Relaxed point defects in CuZnPdO4 (Imma)

Each is one defect in a periodic cell, named by the atoms that it adds and removes. Nearby atoms may have rearranged, and its site needn't be the most stable one. Unless it was free, the lattice is the bulk crystal's, which may come from another functional.

One O vacancy (Cu12O47Pd12Zn12), relaxed in r2SCAN:
83
Lattice="-8.879 2.9468 4.381 17.758 0 0 17.758 0.0077 -17.5293" pbc="T T T"
Pd 23.602 0.02 -17.493
O 29.469 0.037 -15.514
O 17.622 0.122 -15.514
O 23.584 0.071 -15.496
Zn 30.957 1.407 -15.292
Zn 22.084 1.477 -15.322
Zn 25.056 1.507 -15.283
O 20.566 0.078 -15.179
Zn 19.058 1.485 -15.217
O 26.553 0.096 -15.13
O 32.45 0.062 -15.129
O 19.259 1.406 -13.157
O 25.176 1.376 -13.186
O 13.364 1.458 -13.169
O 16.116 1.542 -13.186
O 22.012 1.48 -13.202
O 27.964 1.641 -13.215
Pd 14.79 0.02 -13.126
Pd 26.668 0.05 -13.127
Pd 20.618 2.919 -13.137
Cu 11.635 1.432 -11.875
Cu 23.739 1.494 -11.876
Cu 17.683 1.475 -11.837
Cu 20.701 1.441 -10.045
Cu 8.977 1.53 -10.03
Cu 14.853 1.487 -10.021
Pd 17.859 0.008 -8.752
Pd 23.753 0.025 -8.776
Pd 11.811 2.917 -8.772
O 10.491 1.387 -8.681
O 7.347 1.54 -8.712
O 13.251 1.494 -8.719
O 16.485 1.473 -8.69
O 19.222 1.546 -8.689
O 22.35 1.453 -8.699
O 23.797 0.07 -6.773
O 11.917 2.854 -6.774
O 11.954 0.016 -6.748
O 17.867 0.061 -6.747
O 6.017 2.905 -6.749
O 17.876 2.92 -6.74
Zn 4.548 1.477 -6.554
Zn 7.516 1.486 -6.596
Zn 13.427 1.489 -6.616
Zn 16.386 1.489 -6.556
Zn 19.349 1.476 -6.589
Zn 10.464 1.402 -6.503
O 8.95 0.033 -6.361
O 20.835 0.037 -6.414
O 14.894 0.071 -6.385
O 3.078 2.893 -6.377
O 9.004 2.895 -6.372
O 14.896 2.9 -6.402
O 13.472 1.531 -4.457
O 19.406 1.468 -4.464
Pd 14.812 0.027 -4.369
O 4.396 1.404 -4.434
O 10.296 1.378 -4.422
O 16.226 1.454 -4.449
O 7.507 1.626 -4.445
Pd 3.04 2.914 -4.377
Cu 11.857 1.442 -3.134
Cu 6.116 1.451 -3.114
Cu 17.79 1.487 -3.139
O 17.643 0.005 -1.995
Cu 3.492 1.349 -1.499
Cu 8.828 1.486 -1.264
Cu 14.642 1.525 -1.278
Pd -0.129 0.133 0.004
O 10.403 1.496 0.049
Pd -0.049 2.873 0.02
Pd 11.853 2.907 -0.04
O 13.167 1.374 0.058
O 7.254 1.452 0.095
O -1.521 1.552 0.061
O 4.502 1.554 0.08
O -6.01 2.854 1.944
O -0.133 2.868 2.029
O 5.804 2.898 2.016
Zn -1.638 1.499 2.195
Zn 10.235 1.515 2.173
O -3.133 2.926 2.407
O 2.807 2.859 2.368
